Relaxed structures: P42/mnm GeO2(110) on Pbcn Rh2S3(100)

2 cells of GeO2(110) on 1 of Rh2S3(100), with [001] along [010]; the film is strained by +4.2% and −1.2% in the plane and −1.1% along its normal. The learned potential PET-MAD placed the film on the substrate, for up to three pairs of terminations. DFT then relaxed up to 6 Å on each side of the interface, with the rest of the substrate held and the rest of the film rigid, and the same atoms of each slab alone.

The strained slab of P42/mnm GeO2(110) alone (24 Ge and 48 O atoms), relaxed in r2SCAN+rVV10:
72
Lattice="5.9894 0 0 0 6.1446 0 0 0 32" pbc="T T F"
O 1.547 3.134 7.073
O 4.541 3.135 7.073
Ge 0.05 3.135 8.103
Ge 3.044 3.134 8.103
O 0.05 1.206 8.163
O 3.044 1.206 8.163
O 0.05 5.062 8.165
O 3.045 5.062 8.165
Ge 1.548 0.061 8.437
Ge 4.542 0.062 8.437
O 1.549 3.135 9.493
O 4.545 3.134 9.493
O 1.55 0.06 10.217
O 4.544 0.061 10.217
Ge 1.55 3.134 11.335
Ge 4.545 3.133 11.335
Ge 0.053 0.061 11.445
Ge 3.048 0.061 11.445
O 0.053 1.921 11.396
O 3.048 1.921 11.395
O 0.053 4.346 11.397
O 3.048 4.346 11.397
O 1.55 0.062 12.585
O 4.545 0.062 12.585
O 1.55 3.131 13.263
O 4.545 3.131 13.263
Ge 1.55 0.061 14.462
Ge 4.545 0.061 14.462
O 0.053 1.254 14.464
O 3.047 1.254 14.464
Ge 0.053 3.133 14.462
Ge 3.048 3.133 14.462
O 0.053 5.011 14.46
O 3.048 5.011 14.46
O 1.55 3.134 15.661
O 4.545 3.134 15.661
O 1.55 0.059 16.339
O 4.545 0.059 16.339
Ge 0.053 0.061 17.538
Ge 3.048 0.061 17.538
O 0.053 1.939 17.536
O 3.048 1.939 17.536
Ge 1.55 3.133 17.538
Ge 4.545 3.133 17.538
O 0.053 4.327 17.54
O 3.047 4.327 17.54
O 1.55 0.062 18.737
O 4.545 0.062 18.737
O 1.55 3.131 19.414
O 4.545 3.131 19.414
O 0.053 1.272 20.607
O 3.047 1.272 20.607
Ge 0.053 3.131 20.553
Ge 3.047 3.131 20.553
O 0.053 4.99 20.602
O 3.048 4.99 20.602
Ge 1.55 0.059 20.659
Ge 4.545 0.059 20.659
O 1.549 3.132 21.785
O 4.544 3.132 21.785
O 1.551 0.055 22.506
O 4.546 0.055 22.506
Ge 1.546 3.131 23.567
Ge 4.541 3.131 23.567
Ge 0.047 0.058 23.887
Ge 3.041 0.058 23.887
O 0.051 1.988 23.853
O 3.045 1.988 23.853
O 0.049 4.271 23.86
O 3.044 4.271 23.86
O 1.544 0.061 24.925
O 4.538 0.061 24.925
